Relaxed structures from a DFT study of a free-standing (10-10) film of 6 cation layers cut from wurtzite (P63mc) GaN; 2×1 cell, with 3 HF taken up on each face per 33 Å² cell

They can include metastable forms, forms that only their symmetry keeps from distorting, and reference structures, such as a clean host or a free molecule. Many lattices were held, and may come from another functional. Learned potentials proposed many of the starting structures, and made any amorphous part.

A film (6 F, 24 Ga, 6 H and 24 N atoms), relaxed in r2SCAN+rVV10:
60
Lattice="6.3693 0 0 0 5.1883 0 0 0 33.4" pbc="T T F"
F 4.998 2.502 7.01
H 5.265 3.408 7.035
F 3.168 4.463 7.74
F 6.286 4.564 7.706
H 6.322 2.207 8.426
H 3.244 2.277 8.415
N 0.016 1.921 9.411
N 3.197 1.928 9.381
Ga 3.192 5.179 9.363
Ga 6.368 5.176 9.393
Ga 1.609 2.615 10.251
Ga 4.784 2.608 10.262
N 1.597 4.55 10.28
N 4.777 4.544 10.291
Ga 1.597 0.008 12.114
Ga 4.78 0.006 12.12
N 1.601 1.963 12.093
N 4.782 1.96 12.101
Ga 0.008 2.602 13.019
Ga 3.189 2.602 13.023
N 0.006 4.556 13.033
N 3.187 4.556 13.034
Ga 0.005 0.01 14.868
Ga 3.188 0.01 14.869
N 0.006 1.963 14.859
N 3.189 1.963 14.861
Ga 1.597 2.604 15.78
Ga 4.782 2.604 15.777
N 1.597 4.558 15.787
N 4.782 4.558 15.785
Ga 1.598 0.01 17.624
Ga 4.782 0.01 17.622
N 1.597 1.964 17.617
N 4.782 1.964 17.615
Ga 0.004 2.604 18.533
Ga 3.19 2.604 18.534
N 0.005 4.558 18.541
N 3.191 4.558 18.543
Ga 0.005 0.008 20.379
Ga 3.193 0.008 20.383
N 0.002 1.962 20.368
N 3.191 1.963 20.369
Ga 1.595 2.601 21.281
Ga 4.782 2.603 21.287
N 1.597 4.555 21.3
N 4.786 4.558 21.309
Ga 1.599 0.015 23.139
N 1.592 1.951 23.11
N 4.782 1.956 23.121
Ga 4.794 0.022 23.151
Ga 0.007 2.585 24.038
Ga 3.183 2.583 24.008
N 0.012 4.523 24.021
N 3.201 4.516 23.991
H 3.138 4.801 24.975
H 0.06 4.872 24.987
F 6.352 1.869 25.661
F 3.101 1.971 25.695
H 2.08 0.815 26.365
F 1.813 5.097 26.39

A film (6 F, 24 Ga, 6 H and 24 N atoms), relaxed in r2SCAN+rVV10:
60
Lattice="6.3693 0 0 0 5.1883 0 0 0 33.4" pbc="T T F"
F 1.404 2.491 6.995
H 1.142 3.398 7.019
F 3.225 4.458 7.727
F 0.112 4.554 7.694
H 0.07 2.204 8.41
H 3.147 2.271 8.399
Ga 3.199 5.175 9.349
N 0.006 1.917 9.394
N 3.194 1.924 9.366
Ga 0.023 5.173 9.378
Ga 1.607 2.606 10.246
Ga 4.781 2.613 10.234
N 1.614 4.542 10.277
N 4.794 4.547 10.265
Ga 1.61 0.005 12.106
Ga 4.792 0.008 12.099
N 1.607 1.959 12.086
N 4.788 1.962 12.076
Ga 0.012 2.602 13.002
Ga 3.2 2.601 13.006
N 0.014 4.555 13.017
N 3.203 4.555 13.019
N 0.013 1.963 14.842
N 3.2 1.963 14.845
Ga 0.014 0.01 14.852
Ga 3.2 0.01 14.854
Ga 1.606 2.604 15.761
Ga 4.792 2.604 15.763
N 1.607 4.557 15.769
N 4.792 4.557 15.771
Ga 1.606 0.009 17.607
Ga 4.792 0.009 17.608
N 1.606 1.962 17.598
N 4.792 1.962 17.6
Ga 0.014 2.602 18.517
Ga 3.198 2.602 18.515
N 0.015 4.556 18.527
N 3.199 4.556 18.525
N 3.199 1.958 20.349
Ga 0.016 0.005 20.366
Ga 3.2 0.004 20.364
N 0.016 1.959 20.351
Ga 1.609 2.598 21.268
Ga 4.79 2.596 21.265
N 4.792 4.55 21.288
N 1.609 4.552 21.291
Ga 1.62 0.014 23.131
Ga 4.792 0.005 23.129
N 1.614 1.949 23.098
N 4.793 1.942 23.094
Ga 0.019 2.572 23.985
Ga 3.209 2.564 24.034
N 0.027 4.512 23.988
N 3.202 4.498 24
H 6.35 4.828 24.963
H 3.231 4.864 24.959
F 3.161 1.699 25.589
F 6.321 1.882 25.655
H 5.302 2.979 26.405
F 4.883 3.825 26.358

A film (6 F, 24 Ga, 6 H and 24 N atoms), relaxed in r2SCAN+rVV10:
60
Lattice="6.3693 0 0 0 5.1883 0 0 0 33.4" pbc="T T F"
H 4.272 0.419 6.977
F 4.687 1.267 7.025
F 3.257 4.502 7.725
F 0.044 4.318 7.782
H 3.222 2.248 8.421
H 6.341 2.285 8.423
Ga 6.363 5.171 9.344
N 0.001 1.918 9.381
N 3.175 1.933 9.396
Ga 3.184 5.181 9.398
Ga 1.582 2.62 10.252
Ga 4.78 2.611 10.254
N 4.78 4.549 10.286
N 1.588 4.555 10.283
Ga 1.59 0.012 12.114
Ga 4.779 0.01 12.116
N 1.59 1.967 12.092
N 4.777 1.964 12.095
Ga 3.183 2.606 13.017
Ga 6.369 2.605 13.02
N 0.001 4.559 13.033
N 3.184 4.56 13.03
Ga 3.184 0.013 14.866
Ga 6.369 0.012 14.868
N 3.183 1.967 14.857
N 6.368 1.966 14.858
Ga 1.591 2.607 15.776
Ga 4.776 2.607 15.776
N 1.592 4.561 15.785
N 4.776 4.561 15.784
Ga 1.591 0.013 17.622
Ga 4.776 0.013 17.622
N 1.591 1.966 17.614
N 4.776 1.966 17.614
Ga 3.183 2.607 18.53
Ga 6.368 2.607 18.531
N 3.184 4.56 18.54
N 6.369 4.561 18.541
Ga 0 0.011 20.381
Ga 3.183 0.01 20.379
N 3.182 1.964 20.365
N 6.368 1.966 20.367
Ga 1.592 2.606 21.283
Ga 4.773 2.603 21.281
N 1.592 4.56 21.306
N 4.776 4.558 21.303
Ga 1.6 0.025 23.146
Ga 4.773 0.016 23.144
N 1.593 1.961 23.114
N 4.773 1.954 23.111
Ga 3.189 2.576 24.05
Ga 6.368 2.587 24.001
N 0.007 4.526 24.003
N 3.182 4.511 24.016
H 6.33 4.841 24.979
H 3.211 4.877 24.975
F 3.138 1.72 25.61
F 6.294 1.909 25.674
H 5.278 3.013 26.423
F 4.863 3.861 26.376
